Relaxed point defects in SbP2AsIn4 (C2)

Each is one defect in a periodic cell, named by the atoms that it adds and removes. Nearby atoms may have rearranged, and its site needn't be the most stable one. Unless it was free, the lattice is the bulk crystal's, which may come from another functional.

One interstitial As atom (As7In24P12Sb6, charge -3), loosely relaxed in r2SCAN+rVV10:
49
Lattice="6.7976 9.1422 -0.0072 6.7976 -9.1422 -0.0072 5.4506 0 -10.89" pbc="T T T"
P 10.117 -0.026 -10.34
P 10.302 -6.306 -10.152
P 9.898 5.795 -10.084
In 8.15 -1.656 -9.767
In 8.018 4.245 -9.555
In 15.035 1.474 -9.514
Sb 12.847 -3.079 -8.793
Sb 12.856 3.099 -8.842
Sb 6.393 0.192 -8.406
In 10.967 7.502 -8.367
In 10.643 1.413 -8.308
In 10.743 -4.777 -8.123
As 8.866 -2.992 -7.535
As 15.742 -0.038 -7.479
As 8.823 3.083 -7.319
In 6.805 -4.368 -6.71
In 13.614 -1.394 -6.684
P 11.468 0.009 -6.363
In 6.859 1.723 -6.224
P 11.556 6.212 -6.164
P 11.513 -6.039 -6.011
In 9.518 -7.574 -5.453
In 9.531 -1.452 -5.441
In 9.5 4.847 -5.444
P 7.549 -6 -4.906
In 12.175 1.814 -4.726
P 7.461 6.236 -4.729
P 7.563 -0.029 -4.533
In 12.248 -4.398 -4.208
In 5.401 -1.419 -4.203
As 10.201 3.106 -3.578
As 10.21 -2.998 -3.362
As 3.284 -0.033 -3.418
In 8.313 -4.758 -2.776
Sb 12.621 0.278 -2.566
In 8.412 1.392 -2.61
In 8.044 7.528 -2.531
Sb 6.194 -3.091 -2.095
Sb 6.205 3.091 -2.066
In 4.012 1.487 -1.396
In 11.05 4.209 -1.322
In 10.952 -1.63 -1.152
P 9.196 5.792 -0.823
P 8.763 -6.274 -0.737
P 8.945 -0.039 -0.573
As 6.807 7.684 -0.071
In 6.802 -7.835 -0.045
In 6.804 -1.329 -0.007
In 6.824 4.943 -0.019

One interstitial As atom (As7In24P12Sb6, charge +2, atomic moments summing to 0.5 μB), relaxed in r2SCAN+rVV10:
49
Lattice="6.7976 9.1422 -0.0072 6.7976 -9.1422 -0.0072 5.4506 0 -10.89" pbc="T T T"
In 12.235 -1.326 -10.871
In 12.337 4.727 -10.876
As 17.709 -0.599 -10.455
P 10.245 -6.089 -10.227
P 10.183 -0.005 -10.188
P 10.319 6.208 -10.245
In 8.353 -1.684 -9.666
In 15.273 1.278 -9.702
In 8.292 4.613 -9.579
Sb 13.068 2.932 -8.877
Sb 12.915 -3.019 -8.785
Sb 6.223 -0.053 -8.81
In 10.851 1.4 -8.161
In 10.784 -4.707 -8.143
In 10.821 7.353 -7.778
As 8.834 -3.071 -7.492
As 8.901 3.066 -7.517
As 15.687 -0.036 -7.419
In 6.867 -4.614 -6.675
In 13.602 -1.421 -6.62
In 6.804 1.71 -6.642
P 11.517 -6.095 -6.138
P 11.542 0.015 -6.117
P 11.62 5.908 -5.943
In 9.492 -1.403 -5.57
In 9.56 -7.589 -5.415
In 9.476 4.581 -5.426
P 7.532 -6.175 -4.762
P 7.496 0.022 -4.849
P 7.524 6.103 -4.782
In 12.303 -4.517 -4.297
In 12.173 1.681 -4.307
In 5.504 -1.457 -4.209
As 10.132 -3.162 -3.704
As 3.429 -0.038 -3.428
As 10.137 3.02 -3.419
In 8.232 -4.738 -2.798
In 8.21 1.362 -2.788
In 8.325 7.42 -2.763
Sb 12.964 -0.026 -2.114
Sb 6.122 3.062 -2.084
Sb 6.154 -3.063 -2.048
In 10.543 -1.757 -1.623
In 4.041 1.396 -1.306
In 10.805 4.463 -1.325
P 8.844 -0.067 -0.776
P 9.068 -5.994 -0.736
P 8.917 6.046 -0.722
In 6.987 -7.185 -0.032

One interstitial P atom (As6In24P13Sb6, charge +1), loosely relaxed in r2SCAN+rVV10:
49
Lattice="6.7976 9.1422 -0.0072 6.7976 -9.1422 -0.0072 5.4506 0 -10.89" pbc="T T T"
In 12.343 4.798 -10.893
In 12.199 -7.257 -10.751
In 12.106 -1.54 -10.84
P 16.659 2.925 -10.584
P 10.183 -0.015 -10.181
P 10.29 6.109 -10.208
In 8.178 -1.475 -9.66
In 8.417 4.504 -9.653
In 14.933 1.299 -9.646
Sb 12.944 3.056 -8.803
Sb 6.093 0.088 -8.731
In 10.017 -4.666 -8.645
Sb 13.124 -3.051 -8.624
In 10.817 1.388 -8.13
In 10.83 7.47 -8.128
P 12.294 -5.399 -8.041
As 8.676 -2.875 -7.45
As 15.734 0.047 -7.471
As 8.864 3.022 -7.498
In 6.743 -4.478 -6.602
In 13.695 -1.304 -6.502
In 7.018 1.442 -6.443
P 11.578 0.037 -6.095
P 11.512 6.105 -6.087
P 11.874 -6.052 -5.988
In 9.644 -7.425 -5.53
In 9.499 4.632 -5.54
In 9.685 -1.521 -5.383
P 7.573 -6.069 -4.796
P 7.613 -0.204 -4.651
P 7.626 6.18 -4.717
In 5.433 -1.468 -4.19
In 12.285 1.647 -4.223
In 5.646 4.729 -4.096
As 10.068 2.935 -3.611
As 3.458 0.119 -3.475
As 10.295 -3.103 -3.392
In 8.314 -4.725 -2.764
In 8.259 1.237 -2.654
In 8.291 7.645 -2.747
Sb 6.07 -3.187 -2.095
Sb 12.936 0.106 -2.001
Sb 6.195 2.999 -2.001
In 10.578 4.471 -1.591
In 10.841 -1.605 -1.285
In 3.986 1.459 -1.256
P 8.872 -6.08 -0.671
P 8.89 6.178 -0.745
P 8.781 -0.244 -0.628

One interstitial P atom (As6In24P13Sb6, charge +3), loosely relaxed in r2SCAN+rVV10:
49
Lattice="6.7976 9.1422 -0.0072 6.7976 -9.1422 -0.0072 5.4506 0 -10.89" pbc="T T T"
In 12.426 -7.094 -10.874
In 12.197 -1.301 -10.887
In 12.32 4.785 -10.879
P 17.613 -0.557 -10.414
P 10.336 6.392 -10.294
P 10.216 -6.066 -10.209
P 10.148 0.007 -10.158
In 8.312 -1.676 -9.663
In 15.212 1.334 -9.716
In 8.235 4.648 -9.543
Sb 6.101 -0.085 -8.876
Sb 13.022 2.986 -8.869
Sb 12.874 -2.965 -8.781
In 10.745 -4.668 -8.132
In 10.842 1.417 -8.143
In 10.706 7.396 -7.724
As 8.789 -3.048 -7.477
As 8.871 3.075 -7.52
As 15.616 0.029 -7.426
In 6.737 1.746 -6.67
In 6.837 -4.61 -6.638
In 13.568 -1.397 -6.599
P 11.469 -6.061 -6.136
P 11.517 0.032 -6.076
P 11.579 5.927 -5.952
In 9.449 -1.375 -5.565
In 9.529 -7.566 -5.396
In 9.442 4.596 -5.414
P 7.438 0.052 -4.884
P 7.496 6.124 -4.77
P 7.495 -6.174 -4.713
In 12.277 -4.496 -4.29
In 12.131 1.692 -4.264
In 5.452 -1.426 -4.218
As 10.111 -3.132 -3.708
As 3.386 -0.011 -3.411
As 10.101 3.036 -3.406
In 8.219 -4.708 -2.778
In 8.147 1.397 -2.815
In 8.299 7.432 -2.743
Sb 6.132 -3.036 -2.066
Sb 6.077 3.101 -2.063
Sb 12.95 -0.028 -1.95
In 10.461 -1.707 -1.634
In 4.029 1.403 -1.282
In 10.808 4.473 -1.328
P 8.794 -0.009 -0.786
P 9.084 -5.954 -0.717
P 8.921 6.05 -0.724

One interstitial P atom (As6In24P13Sb6, charge -1), loosely relaxed in r2SCAN+rVV10:
49
Lattice="6.7976 9.1422 -0.0072 6.7976 -9.1422 -0.0072 5.4506 0 -10.89" pbc="T T T"
In 12.208 -7.325 -10.861
In 12.21 -1.384 -10.89
In 12.337 4.835 -10.775
P 10.041 -6.072 -10.402
P 10.178 0.02 -10.246
P 10.21 6.11 -10.17
In 15.08 1.39 -9.676
In 8.136 -1.405 -9.61
In 8.282 4.513 -9.61
Sb 12.779 -3.212 -8.856
Sb 13.043 3.07 -8.755
Sb 6.082 0.257 -8.638
In 10.458 -4.661 -8.303
In 10.892 1.384 -8.206
In 10.791 7.577 -8.143
As 15.417 -0.201 -7.605
As 8.748 -2.903 -7.482
As 9.046 3.123 -7.508
P 10.977 -6.748 -7.108
In 13.428 -1.587 -6.727
In 6.792 -4.412 -6.58
In 7.234 1.637 -6.395
P 11.528 0.009 -6.129
P 11.553 6.204 -6.128
In 9.131 -7.625 -5.677
In 9.567 4.736 -5.493
In 9.65 -1.568 -5.395
P 5.246 2.557 -5.204
P 7.617 6.231 -4.778
P 7.401 -6.039 -4.718
P 7.7 -0.157 -4.663
In 5.445 -1.31 -4.274
In 12.171 1.624 -4.226
In 5.73 4.715 -4.107
As 3.381 0.166 -3.551
As 10.093 3.063 -3.519
As 10.327 -3.148 -3.422
In 8.334 7.625 -2.753
In 8.287 -4.683 -2.742
In 8.268 1.331 -2.695
Sb 6.085 -3.025 -2.145
Sb 12.909 0.037 -2.05
Sb 6.253 3.076 -1.9
In 10.681 4.543 -1.433
In 10.802 -1.645 -1.3
In 4.018 1.51 -1.347
P 8.88 -6.082 -0.693
P 8.864 -0.105 -0.69
P 8.878 6.199 -0.699

One interstitial P atom (As6In24P13Sb6, charge -3), loosely relaxed in r2SCAN+rVV10:
49
Lattice="6.7976 9.1422 -0.0072 6.7976 -9.1422 -0.0072 5.4506 0 -10.89" pbc="T T T"
In 12.28 -1.324 -10.894
P 10.142 -0.015 -10.334
P 10.307 -6.31 -10.155
P 9.868 5.769 -10.071
In 8.18 -1.651 -9.756
In 15.029 1.481 -9.527
In 7.988 4.232 -9.527
Sb 12.866 3.131 -8.855
Sb 12.835 -3.072 -8.775
Sb 6.339 0.126 -8.493
In 10.917 7.465 -8.389
In 10.671 1.431 -8.308
In 10.741 -4.787 -8.118
As 8.883 -2.985 -7.513
As 15.728 -0.035 -7.486
As 8.821 3.064 -7.312
In 6.805 -4.349 -6.709
In 13.605 -1.383 -6.666
P 11.473 0.038 -6.342
In 6.864 1.653 -6.29
P 11.538 6.21 -6.164
P 11.532 -6.077 -6.026
In 9.518 -7.582 -5.451
In 9.555 -1.453 -5.413
In 9.48 4.85 -5.435
P 7.574 -5.972 -4.906
In 12.184 1.874 -4.728
P 7.454 6.244 -4.711
P 7.557 -0.043 -4.54
In 12.263 -4.432 -4.218
In 5.386 -1.426 -4.194
As 10.196 3.13 -3.558
As 3.274 -0.032 -3.401
As 10.246 -3.008 -3.348
In 8.34 -4.755 -2.76
Sb 12.615 0.284 -2.611
In 8.406 1.393 -2.619
In 8.014 7.538 -2.492
Sb 6.213 -3.09 -2.091
Sb 6.222 3.105 -2.042
In 4.022 1.5 -1.388
In 11.055 4.24 -1.301
In 11.011 -1.637 -1.135
P 9.201 5.831 -0.799
P 8.756 -6.286 -0.722
P 8.973 -0.046 -0.592
In 6.773 -7.879 -0.104
P 6.737 7.648 -0.14
In 6.818 5.012 -0.012

One interstitial P atom (As6In24P13Sb6, charge +2, atomic moments summing to 0.5 μB), relaxed in r2SCAN+rVV10:
49
Lattice="6.7976 9.1422 -0.0072 6.7976 -9.1422 -0.0072 5.4506 0 -10.89" pbc="T T T"
In 12.405 -7.156 -10.894
In 12.187 -1.296 -10.861
In 12.321 4.755 -10.86
P 17.697 -0.654 -10.453
P 10.337 6.322 -10.261
P 10.217 -6.061 -10.218
P 10.137 0.026 -10.165
In 8.302 -1.655 -9.652
In 15.287 1.274 -9.716
In 8.274 4.675 -9.573
Sb 13.059 2.947 -8.876
Sb 12.876 -2.985 -8.776
Sb 6.129 -0.051 -8.848
In 10.738 -4.674 -8.133
In 10.83 1.44 -8.148
In 10.753 7.408 -7.755
As 8.786 -3.043 -7.479
As 8.864 3.1 -7.52
As 15.63 0.008 -7.404
In 6.816 -4.594 -6.664
In 6.752 1.731 -6.673
In 13.554 -1.393 -6.605
P 11.478 -6.063 -6.133
P 11.501 0.046 -6.095
P 11.573 5.941 -5.944
In 9.444 -1.37 -5.561
In 9.516 -7.548 -5.4
In 9.438 4.603 -5.413
P 7.444 0.059 -4.857
P 7.486 6.128 -4.769
P 7.483 -6.146 -4.736
In 12.259 -4.485 -4.286
In 12.143 1.68 -4.258
In 5.455 -1.424 -4.207
As 10.095 -3.117 -3.689
As 3.382 -0.002 -3.415
As 10.103 3.042 -3.407
In 8.206 -4.705 -2.781
In 8.156 1.4 -2.792
In 8.28 7.451 -2.749
Sb 6.076 3.099 -2.067
Sb 6.121 -3.03 -2.046
Sb 12.931 -0.013 -2.016
In 10.493 -1.696 -1.613
In 4.001 1.425 -1.286
In 10.779 4.488 -1.319
P 8.79 -0.026 -0.773
P 9.038 -5.954 -0.714
P 8.895 6.073 -0.718

In in place of one Sb atom (As6In25P12Sb5, charge +2, atomic moments summing to 1.1 μB), relaxed in r2SCAN+rVV10:
48
Lattice="6.7976 9.1422 -0.0072 6.7976 -9.1422 -0.0072 5.4506 0 -10.89" pbc="T T T"
P 10.138 -6.066 -10.187
P 10.187 -0.016 -10.174
P 10.202 6.09 -10.224
In 8.361 -1.698 -9.653
In 15.068 1.412 -9.66
In 8.299 4.518 -9.59
In 6.108 -0.074 -8.936
Sb 12.933 -3.035 -8.827
Sb 12.94 3.02 -8.823
In 10.76 -4.646 -8.147
In 10.819 1.358 -8.096
In 10.724 7.41 -8.104
As 15.657 0.009 -7.491
As 8.88 3.045 -7.482
As 8.809 -3.028 -7.421
In 6.771 1.766 -6.653
In 6.789 -4.523 -6.634
In 13.605 -1.441 -6.649
P 11.485 -6.055 -6.135
P 11.542 6.071 -6.104
P 11.576 0.012 -6.05
In 9.512 -7.561 -5.455
In 9.53 -1.412 -5.46
In 9.509 4.648 -5.433
P 7.457 0.015 -4.91
P 7.53 -6.099 -4.754
P 7.508 6.105 -4.775
In 5.44 -1.432 -4.258
In 12.255 -4.466 -4.244
In 12.284 1.624 -4.174
As 10.207 -3.013 -3.465
As 10.192 3.031 -3.456
As 3.396 0 -3.442
In 8.279 -4.664 -2.786
In 8.23 1.394 -2.837
In 8.282 7.479 -2.764
Sb 6.123 -3.045 -2.09
Sb 6.095 3.024 -2.097
Sb 12.973 -0.014 -1.931
In 10.756 -1.605 -1.296
In 3.977 1.401 -1.281
In 10.769 4.492 -1.335
P 8.857 0.002 -0.765
P 8.939 -6.051 -0.711
P 8.851 6.05 -0.723
In 6.811 -7.174 -0.039
In 6.813 -1.317 -0.022
In 6.795 4.733 -0.011

In in place of one Sb atom (As6In25P12Sb5, charge +4), relaxed in r2SCAN+rVV10:
48
Lattice="6.7976 9.1422 -0.0072 6.7976 -9.1422 -0.0072 5.4506 0 -10.89" pbc="T T T"
In 12.235 4.641 -10.884
P 10.117 -6.077 -10.167
P 10.168 0.018 -10.179
P 10.229 6.126 -10.215
In 12.467 8.161 -10.167
In 15.053 1.392 -9.681
In 8.624 -1.857 -9.612
In 8.245 4.534 -9.567
Sb 12.93 -2.988 -8.812
Sb 12.951 2.993 -8.798
In 10.818 -4.67 -8.143
In 10.828 1.337 -8.094
In 10.521 7.292 -7.949
As 15.66 0.059 -7.485
As 8.906 3.041 -7.5
As 8.846 -3.075 -7.354
In 6.803 -4.555 -6.633
In 13.622 -1.422 -6.621
In 6.878 1.839 -6.444
P 11.509 -6.083 -6.148
P 11.572 0.005 -6.062
P 11.579 6.056 -6.071
In 9.528 -7.552 -5.431
In 9.557 -1.413 -5.424
In 9.517 4.638 -5.435
P 7.485 -0.014 -4.862
P 7.514 6.093 -4.782
P 7.542 -6.098 -4.743
In 12.249 -4.47 -4.267
In 12.224 1.714 -4.286
In 5.445 -1.429 -4.232
As 10.199 -3.046 -3.465
As 3.408 0.007 -3.445
As 10.152 3.046 -3.429
In 8.272 -4.671 -2.769
In 8.216 1.375 -2.811
In 8.311 7.482 -2.82
Sb 6.105 -3.052 -2.081
Sb 12.917 -0.018 -2.052
Sb 6.085 3.028 -2.115
In 10.681 -1.627 -1.32
In 3.978 1.403 -1.305
In 10.749 4.501 -1.317
P 8.833 -0.005 -0.753
P 8.96 -6.053 -0.693
P 8.794 6.114 -0.68
In 6.713 -7.034 -0.32
In 6.787 -1.319 -0.029

In in place of one Sb atom (As6In25P12Sb5, charge -2), relaxed in r2SCAN+rVV10:
48
Lattice="6.7976 9.1422 -0.0072 6.7976 -9.1422 -0.0072 5.4506 0 -10.89" pbc="T T T"
In 12.281 -1.314 -10.89
In 12.272 -7.44 -10.805
P 10.165 -6.068 -10.231
P 10.192 -0.028 -10.232
P 10.148 6.053 -10.197
In 8.189 -1.549 -9.603
In 15.111 1.452 -9.563
In 8.273 4.434 -9.635
Sb 12.936 -3.072 -8.825
In 6.138 0.012 -8.811
Sb 12.932 3.059 -8.824
In 10.751 1.412 -8.192
In 10.884 7.522 -8.194
In 10.784 -4.734 -8.126
As 8.868 -3.052 -7.483
As 15.661 -0.027 -7.443
As 8.835 3.063 -7.44
In 13.576 -1.419 -6.667
In 6.771 1.535 -6.688
In 6.801 -4.455 -6.642
P 11.5 0.017 -6.174
P 11.557 -6.075 -6.089
P 11.528 6.11 -6.114
In 9.533 -7.532 -5.466
In 9.494 -1.44 -5.478
In 9.532 4.66 -5.465
P 7.506 -6.087 -4.792
P 7.508 6.115 -4.79
P 7.533 0.031 -4.719
In 5.469 -1.422 -4.261
In 12.237 1.597 -4.299
In 12.245 -4.462 -4.246
As 10.198 -3.001 -3.454
As 3.395 0.005 -3.45
As 10.193 3.042 -3.467
In 8.272 -4.681 -2.79
In 8.238 7.5 -2.765
In 8.292 1.375 -2.708
Sb 6.117 -3.042 -2.079
Sb 12.91 0.042 -2.1
Sb 6.125 3.039 -2.079
In 10.807 -1.612 -1.284
In 3.959 1.436 -1.293
In 10.75 4.485 -1.323
P 8.85 -6.096 -0.759
P 8.882 6.094 -0.731
P 8.92 -0.004 -0.649
In 6.804 4.798 -0.018

In in place of one Sb atom (As6In25P12Sb5, charge +3, atomic moments summing to 0.5 μB), relaxed in r2SCAN+rVV10:
48
Lattice="6.7976 9.1422 -0.0072 6.7976 -9.1422 -0.0072 5.4506 0 -10.89" pbc="T T T"
P 10.112 -6.037 -10.194
P 10.241 6.103 -10.242
P 10.104 -0.03 -10.14
In 15.058 1.422 -9.689
In 8.347 -1.817 -9.649
In 8.302 4.537 -9.595
In 6.182 0.002 -8.977
Sb 12.938 -3.021 -8.833
Sb 12.929 3.004 -8.819
In 10.772 -4.645 -8.147
In 10.806 1.347 -8.088
In 10.601 7.282 -8.045
As 15.715 0.045 -7.514
As 8.871 3.043 -7.494
As 8.818 -3.048 -7.394
In 13.635 -1.436 -6.663
In 6.805 -4.553 -6.633
In 6.761 1.793 -6.605
P 11.483 -6.03 -6.123
P 11.601 0.009 -6.056
P 11.577 6.067 -6.08
In 9.552 -1.403 -5.455
In 9.532 -7.552 -5.433
In 9.509 4.637 -5.428
P 7.476 0.022 -4.911
P 7.523 6.115 -4.783
P 7.541 -6.106 -4.746
In 12.263 -4.441 -4.237
In 5.461 -1.406 -4.24
In 12.297 1.62 -4.181
As 10.212 -3.004 -3.458
As 10.202 3.014 -3.466
As 3.401 0 -3.435
In 8.291 -4.66 -2.788
In 8.227 1.4 -2.836
In 8.285 7.488 -2.772
Sb 6.132 -3.044 -2.092
Sb 6.079 3.016 -2.103
Sb 12.972 -0.011 -1.93
In 10.776 4.494 -1.369
In 10.737 -1.581 -1.301
In 3.967 1.395 -1.27
P 8.822 -0.001 -0.761
P 8.842 6.023 -0.755
P 8.935 -6.048 -0.698
In 6.76 -7.121 -0.093
In 6.761 -1.308 -0.012
In 6.809 4.697 -0.021

In in place of one Sb atom (As6In25P12Sb5, charge +1, atomic moments summing to 0.5 μB), relaxed in r2SCAN+rVV10:
48
Lattice="6.7976 9.1422 -0.0072 6.7976 -9.1422 -0.0072 5.4506 0 -10.89" pbc="T T T"
In 12.238 -1.313 -10.888
In 12.289 -7.134 -10.757
P 10.116 -6.02 -10.204
P 10.209 6.066 -10.235
P 10.139 -0.045 -10.146
In 15.077 1.424 -9.663
In 8.247 -1.72 -9.62
In 8.32 4.506 -9.612
In 6.107 -0.082 -8.957
Sb 12.94 -3.06 -8.83
Sb 12.936 3.017 -8.823
In 10.745 -4.648 -8.133
In 10.801 1.367 -8.098
In 10.791 7.385 -8.129
As 15.696 -0.008 -7.51
As 8.879 3.072 -7.472
As 8.817 -3.049 -7.413
In 6.723 1.779 -6.788
In 13.621 -1.443 -6.668
In 6.79 -4.531 -6.624
P 11.48 -6.037 -6.12
P 11.59 0.01 -6.053
P 11.539 6.058 -6.093
In 9.519 -7.566 -5.462
In 9.523 -1.403 -5.475
In 9.511 4.645 -5.422
P 7.444 0.044 -4.975
P 7.508 6.117 -4.767
P 7.533 -6.107 -4.745
In 5.455 -1.418 -4.278
In 12.25 -4.455 -4.24
In 12.307 1.589 -4.141
As 10.215 -2.98 -3.461
As 10.198 3 -3.469
As 3.397 -0.004 -3.44
In 8.216 1.376 -2.865
In 8.293 -4.649 -2.789
In 8.268 7.489 -2.742
Sb 6.13 -3.028 -2.1
Sb 6.086 3.011 -2.098
Sb 13 0.021 -1.841
In 10.778 4.481 -1.378
In 10.771 -1.588 -1.28
In 3.963 1.39 -1.259
P 8.841 0.002 -0.765
P 8.928 -6.043 -0.728
P 8.881 6.027 -0.746
In 6.818 4.728 -0.03

In in place of one Sb atom (As6In25P12Sb5, charge -1, atomic moments summing to 0.6 μB), relaxed in r2SCAN+rVV10:
48
Lattice="6.7976 9.1422 -0.0072 6.7976 -9.1422 -0.0072 5.4506 0 -10.89" pbc="T T T"
In 12.284 -7.314 -10.775
P 10.146 -6.055 -10.215
P 10.214 -0.034 -10.207
P 10.166 6.061 -10.203
In 8.23 -1.568 -9.605
In 15.093 1.435 -9.598
In 8.291 4.462 -9.627
In 6.128 -0.042 -8.86
Sb 12.937 -3.069 -8.824
Sb 12.937 3.05 -8.826
In 10.785 1.392 -8.154
In 10.853 7.51 -8.175
In 10.769 -4.703 -8.128
As 8.852 -3.049 -7.466
As 15.64 -0.029 -7.462
As 8.864 3.068 -7.457
In 13.573 -1.426 -6.657
In 6.762 1.648 -6.744
In 6.793 -4.474 -6.639
P 11.524 -6.073 -6.105
P 11.522 0.017 -6.11
P 11.518 6.089 -6.12
In 9.518 -7.554 -5.472
In 9.5 -1.44 -5.478
In 9.521 4.656 -5.445
P 7.514 -6.093 -4.779
P 7.486 0.026 -4.839
P 7.502 6.113 -4.778
In 5.449 -1.433 -4.277
In 12.249 -4.473 -4.244
In 12.265 1.597 -4.223
As 10.204 -3.007 -3.458
As 10.19 3.028 -3.462
As 3.395 0.001 -3.446
In 8.272 -4.675 -2.791
In 8.253 1.372 -2.786
In 8.255 7.49 -2.751
Sb 6.117 -3.038 -2.091
Sb 6.112 3.03 -2.08
Sb 12.949 0.027 -1.99
In 10.797 -1.616 -1.283
In 3.968 1.413 -1.276
In 10.754 4.486 -1.334
P 8.883 -6.079 -0.748
P 8.902 0.001 -0.711
P 8.888 6.081 -0.719
In 6.839 -1.319 -0.008
In 6.809 4.785 -0.019

In in place of one As atom (As5In25P12Sb6, charge +2), relaxed in r2SCAN+rVV10:
48
Lattice="6.7976 9.1422 -0.0072 6.7976 -9.1422 -0.0072 5.4506 0 -10.89" pbc="T T T"
In 12.168 -7.407 -10.862
P 10.139 -6.06 -10.205
P 10.146 6.046 -10.24
P 10.102 -0.065 -10.097
In 15.082 1.433 -9.643
In 8.201 -1.7 -9.546
In 8.233 4.534 -9.546
Sb 12.917 -2.976 -8.812
Sb 6.134 0.011 -8.813
Sb 12.918 2.965 -8.842
In 10.8 -4.666 -8.195
In 10.841 7.428 -8.208
In 10.782 1.369 -8.08
As 15.717 -0.039 -7.506
As 8.902 3.107 -7.451
As 8.874 -3.082 -7.419
In 6.852 -4.569 -6.684
In 6.887 1.646 -6.687
In 13.66 -1.421 -6.607
P 11.665 -5.994 -6.179
P 11.586 6.011 -6.217
P 11.609 0.007 -6.11
In 9.651 -7.428 -5.706
In 9.648 -1.48 -5.48
In 9.539 4.677 -5.407
P 7.702 0.034 -4.874
P 7.59 -6.172 -4.782
P 7.587 6.183 -4.683
In 5.671 -1.403 -4.587
In 12.264 1.612 -4.256
In 12.292 -4.442 -4.215
As 10.195 -3.053 -3.446
In 3.586 -0.045 -3.38
As 10.192 3.044 -3.446
In 8.202 -4.645 -2.822
In 8.291 1.339 -2.767
In 8.15 7.519 -2.517
Sb 5.997 -2.918 -2.158
Sb 5.986 2.845 -2.155
Sb 12.8 0.029 -2.039
In 10.703 -1.649 -1.291
In 10.736 4.497 -1.328
In 3.775 1.532 -0.941
P 8.71 -5.975 -0.657
P 8.851 -0.021 -0.691
P 8.779 5.97 -0.619
In 6.746 -1.278 -0.03
In 6.686 4.633 -0.025

In in place of one As atom (As5In25P12Sb6, charge +4), relaxed in r2SCAN+rVV10:
48
Lattice="6.7976 9.1422 -0.0072 6.7976 -9.1422 -0.0072 5.4506 0 -10.89" pbc="T T T"
In 12.27 4.745 -10.86
In 12.233 -7.406 -10.823
P 10.168 -6.099 -10.195
P 10.192 6.052 -10.212
P 10.193 -0.072 -10.143
In 15.1 1.429 -9.604
In 8.293 4.501 -9.553
In 8.263 -1.622 -9.539
Sb 12.945 -3.036 -8.85
Sb 6.134 -0.016 -8.812
Sb 12.947 3 -8.813
In 10.787 -4.648 -8.205
In 10.802 7.473 -8.19
In 10.799 1.382 -8.118
As 15.63 -0.079 -7.476
As 8.863 3.028 -7.466
As 8.858 -3.056 -7.42
In 6.774 -4.469 -6.7
In 6.809 1.613 -6.685
In 13.551 -1.452 -6.647
P 11.603 -6.021 -6.184
P 11.475 6.072 -6.167
P 11.536 -0.005 -6.133
In 9.516 -7.325 -5.87
In 9.519 -1.415 -5.477
In 9.507 4.597 -5.453
P 7.54 -6.119 -4.76
P 7.511 0.047 -4.798
P 7.513 6.08 -4.811
In 5.754 -1.685 -4.384
In 12.199 -4.455 -4.274
In 12.207 1.604 -4.317
As 10.197 -2.986 -3.475
As 10.188 3.026 -3.468
In 8.868 -8.143 -2.987
In 8.256 -4.583 -2.787
In 8.296 1.347 -2.76
In 7.914 7.142 -2.593
Sb 12.857 0.03 -2.07
Sb 6.183 3.066 -2.136
Sb 6.047 -3.033 -2.014
In 10.68 -1.697 -1.254
In 10.753 4.397 -1.319
In 4.171 1.7 -0.896
P 8.829 -6.07 -0.732
P 8.9 0.015 -0.696
P 8.928 6.033 -0.616
In 6.851 -1.278 -0.008

In in place of one As atom (As5In25P12Sb6, charge -2), relaxed in r2SCAN+rVV10:
48
Lattice="6.7976 9.1422 -0.0072 6.7976 -9.1422 -0.0072 5.4506 0 -10.89" pbc="T T T"
In 12.24 4.759 -10.879
P 10.176 -6.117 -10.232
P 10.166 6.102 -10.218
P 10.207 0.009 -10.083
In 15.065 1.406 -9.684
In 8.305 -1.608 -9.588
In 8.268 4.53 -9.547
Sb 12.926 -2.978 -8.829
Sb 6.14 -0.011 -8.814
Sb 12.944 3.013 -8.828
In 10.804 -4.681 -8.205
In 10.758 7.505 -8.161
In 10.831 1.372 -8.044
As 15.635 0.036 -7.524
As 8.876 -3.045 -7.444
As 8.875 3.045 -7.439
In 6.78 -4.461 -6.682
In 13.644 -1.431 -6.619
In 6.803 1.609 -6.646
P 11.517 -6.086 -6.223
P 11.532 6.093 -6.188
P 11.603 0.011 -6.041
In 9.488 -7.503 -5.47
In 9.528 4.665 -5.452
In 9.596 -1.461 -5.438
P 7.478 -6.011 -4.809
P 7.599 -0.006 -4.823
P 7.448 6.019 -4.784
In 12.211 -4.571 -4.299
In 5.471 -1.396 -4.336
In 12.29 1.639 -4.187
As 10.194 -3.09 -3.444
In 3.382 0.029 -3.427
As 10.196 3.068 -3.443
In 8.233 1.418 -2.806
In 8.299 7.373 -2.77
In 8.26 -4.747 -2.715
Sb 6.129 -3.054 -2.136
Sb 12.938 -0.056 -2.067
Sb 6.084 3.044 -2.047
In 10.748 -1.604 -1.326
In 10.776 4.509 -1.298
In 3.935 1.399 -1.184
P 8.837 -0.008 -0.766
P 8.887 -6.062 -0.61
P 8.861 6.052 -0.626
In 6.762 -1.308 -0.056
In 6.818 -7.423 -0.015
